Relaxed crystal structures

Pd5CuIn2 (P4/mmm), relaxed in revTPSS:
{"group": "P4/mmm", "cell": {"a": 4.073, "c": 7.346}, "sites": [["In", "1a", 0, 0, 0], ["Cu", "1c", 0.5, 0.5, 0], ["Pd", "4i", 0, 0.5, 0.2399], ["In", "1d", 0.5, 0.5, 0.5], ["Pd", "1b", 0, 0, 0.5]]}

Pd5CuIn2 (Pbam), relaxed in revTPSS:
{"group": "Pbam", "cell": {"a": 5.509, "b": 10.933, "c": 4.055}, "sites": [["Pd", "2a", 0, 0, 0], ["Pd", "4g", 0.0455, 0.2563, 0], ["Pd", "4h", 0.2089, 0.6133, 0.5], ["Cu", "2c", 0, 0.5, 0], ["In", "4h", 0.2096, 0.8674, 0.5]]}
